Relaxed structures: Im-3m Na(110) on P63/mmc Nb2AlC(0001)

6 cells of Na(110) on 9 of Nb2AlC(0001), with [001] along [5-4-10]; the film is strained by +3.3% and −2.6% in the plane and +0.7% along its normal. The learned potential PET-MAD placed the film on the substrate, for up to three pairs of terminations. DFT then relaxed up to 6 Å on each side of the interface, with the rest of the substrate held and the rest of the film rigid, and the same atoms of each slab alone.

The interface (Al18C18Na24Nb36), relaxed in r2SCAN+rVV10:
96
Lattice="-1.5483 8.0452 0 -9.2898 0 0 0 0 38.4" pbc="T T F"
Al -9.285 1.786 7.46
Al -6.189 1.786 7.46
Al -3.092 1.786 7.46
Al -7.737 4.467 7.46
Al -4.64 4.467 7.46
Al -1.544 4.467 7.46
Al -9.285 7.149 7.46
Al -6.189 7.149 7.46
Al -3.092 7.149 7.46
Nb -7.743 0.892 9.676
Nb -4.646 0.892 9.676
Nb -1.55 0.892 9.676
Nb -9.291 3.574 9.676
Nb -6.194 3.574 9.676
Nb -3.098 3.574 9.676
Nb -7.743 6.255 9.676
Nb -4.646 6.255 9.676
Nb -1.55 6.255 9.676
C -6.194 0 10.912
C -3.097 0 10.912
C -0.001 0 10.912
C -7.742 2.682 10.912
C -4.646 2.682 10.912
C -1.549 2.682 10.912
C -9.291 5.364 10.912
C -6.194 5.364 10.912
C -3.098 5.364 10.912
Nb -9.29 1.788 12.165
Nb -6.193 1.788 12.165
Nb -3.097 1.788 12.165
Nb -7.742 4.47 12.165
Nb -4.645 4.47 12.165
Nb -1.548 4.47 12.165
Nb -9.29 7.151 12.165
Nb -6.193 7.151 12.165
Nb -3.097 7.151 12.165
Al -7.742 0.894 14.395
Al -4.645 0.894 14.395
Al -1.548 0.894 14.395
Al -9.29 3.576 14.395
Al -6.193 3.576 14.395
Al -3.097 3.576 14.395
Al -7.742 6.257 14.395
Al -4.645 6.257 14.395
Al -1.548 6.257 14.395
Nb -9.286 1.792 16.645
Nb -6.191 1.787 16.641
Nb -3.092 1.793 16.641
Nb -7.736 4.469 16.644
Nb -4.642 4.468 16.648
Nb -9.286 7.154 16.648
Nb -6.186 7.15 16.638
Nb -3.091 7.156 16.649
Nb -1.545 4.478 16.652
C -3.093 0.007 17.903
C -0.002 0.007 17.913
C -7.738 2.677 17.908
C -4.648 2.667 17.907
C -1.55 2.694 17.905
C -9.286 5.367 17.91
C -6.183 5.356 17.906
C -3.093 5.365 17.913
C -7.744 8.036 17.906
Nb -7.746 0.888 19.112
Nb -4.657 0.871 19.092
Nb -1.557 0.924 19.101
Nb -9.292 3.582 19.102
Nb -6.192 3.565 19.114
Nb -3.118 3.575 19.108
Nb -7.729 6.239 19.098
Nb -4.635 6.272 19.101
Nb -1.547 6.268 19.119
Na -7.915 2.652 21.943
Na -1.731 4.311 21.933
Na -4.296 1.794 21.981
Na -5.515 5.34 21.96
Na -8.637 7.117 21.957
Na -2.833 7.841 21.967
Na -1.639 2.114 25.024
Na -8.363 4.826 25.033
Na -5.785 7.51 25.028
Na -2.448 6.101 25.142
Na -7.609 0.772 25.152
Na -5.031 3.457 25.15
Na -1.296 0.1 28.123
Na -4.651 1.441 28.123
Na -8.005 2.782 28.123
Na -2.07 4.123 28.123
Na -5.425 5.463 28.123
Na -8.779 6.804 28.123
Na -7.618 0.774 31.098
Na -1.683 2.115 31.098
Na -5.038 3.456 31.098
Na -8.392 4.797 31.098
Na -2.457 6.138 31.098
Na -5.812 7.479 31.098

The strained slab of Im-3m Na(110) alone (Na24), relaxed in r2SCAN+rVV10:
24
Lattice="-1.5483 8.0452 0 -9.2898 0 0 0 0 22.4" pbc="T T F"
Na -1.178 0.095 6.525
Na -4.529 1.44 6.524
Na -7.886 2.774 6.523
Na -1.948 4.122 6.521
Na -5.305 5.457 6.527
Na -8.657 6.802 6.523
Na -7.574 0.762 9.655
Na -1.637 2.108 9.653
Na -4.993 3.444 9.657
Na -8.345 4.787 9.651
Na -2.411 6.126 9.656
Na -5.765 7.47 9.653
Na -1.298 0.095 12.662
Na -4.653 1.436 12.662
Na -8.007 2.776 12.662
Na -2.072 4.117 12.662
Na -5.427 5.458 12.662
Na -8.781 6.799 12.662
Na -7.62 0.769 15.637
Na -1.685 2.11 15.637
Na -5.04 3.451 15.637
Na -8.394 4.792 15.637
Na -2.459 6.133 15.637
Na -5.814 7.473 15.637

The interface (Al18C18Na24Nb36), relaxed in r2SCAN+rVV10:
96
Lattice="-1.5483 8.0452 0 -9.2898 0 0 0 0 38.4" pbc="T T F"
Nb -9.287 1.786 7.603
Nb -6.191 1.786 7.603
Nb -3.094 1.786 7.603
Nb -7.739 4.468 7.603
Nb -4.642 4.468 7.603
Nb -1.546 4.468 7.603
Nb -9.287 7.15 7.603
Nb -6.191 7.15 7.603
Nb -3.094 7.15 7.603
C -7.739 2.679 8.774
C -4.642 2.679 8.774
C -1.546 2.679 8.774
C -9.287 5.361 8.774
C -6.19 5.361 8.774
C -3.094 5.361 8.774
C -10.835 8.043 8.774
C -7.739 8.043 8.774
C -4.642 8.043 8.774
Nb -7.737 0.893 10.025
Nb -4.641 0.893 10.025
Nb -1.544 0.893 10.025
Nb -9.285 3.575 10.025
Nb -6.189 3.575 10.025
Nb -3.092 3.575 10.025
Nb -7.737 6.256 10.025
Nb -4.641 6.256 10.025
Nb -1.544 6.256 10.025
Al -9.29 1.788 12.261
Al -6.193 1.788 12.261
Al -3.097 1.788 12.261
Al -7.742 4.47 12.261
Al -4.645 4.47 12.261
Al -1.548 4.47 12.261
Al -9.29 7.151 12.261
Al -6.193 7.151 12.261
Al -3.097 7.151 12.261
Nb -7.736 0.893 14.5
Nb -4.642 0.887 14.491
Nb -1.54 0.896 14.492
Nb -9.279 3.577 14.507
Nb -6.198 3.569 14.495
Nb -3.087 3.571 14.486
Nb -7.732 6.252 14.504
Nb -4.645 6.252 14.483
Nb -1.532 6.257 14.492
C -9.284 0.01 15.746
C -3.103 0.004 15.732
C -4.652 2.675 15.723
C -1.554 2.693 15.746
C -6.195 5.36 15.749
C -3.089 5.365 15.72
C -7.732 8.043 15.746
C -7.748 2.681 15.762
C -9.277 5.372 15.756
Nb -4.635 4.462 16.939
Nb -3.108 7.157 16.939
Nb -9.322 1.802 16.996
Nb -6.204 1.787 16.975
Nb -3.117 1.796 16.97
Nb -7.743 4.473 17.012
Nb -1.548 4.494 16.98
Nb -6.192 7.15 16.99
Nb -9.29 7.172 16.983
Al -1.706 0.797 19.21
Al -7.808 0.988 19.225
Al -6.063 3.511 19.204
Al -3.013 3.601 19.212
Al -4.559 6.087 19.166
Al -1.558 6.428 19.189
Al -4.657 0.867 19.263
Al -9.324 3.607 19.294
Al -7.709 6.249 19.273
Na -0.455 1.677 21.878
Na -4.312 2.73 21.907
Na -7.436 4.402 21.878
Na -1.682 5.136 21.914
Na -4.746 7.312 21.913
Na -8.223 7.996 21.911
Na -7.071 2.201 24.877
Na -4.506 4.919 24.864
Na -1.908 7.544 24.865
Na -3.723 0.896 25.006
Na -1.138 3.511 24.992
Na -7.853 6.223 24.992
Na -6.756 0.187 27.921
Na -0.821 1.527 27.921
Na -4.175 2.868 27.921
Na -7.53 4.209 27.921
Na -1.595 5.55 27.921
Na -4.95 6.891 27.921
Na -3.788 0.861 30.895
Na -7.143 2.202 30.895
Na -1.208 3.543 30.895
Na -4.562 4.884 30.895
Na -7.917 6.225 30.895
Na -1.982 7.565 30.895
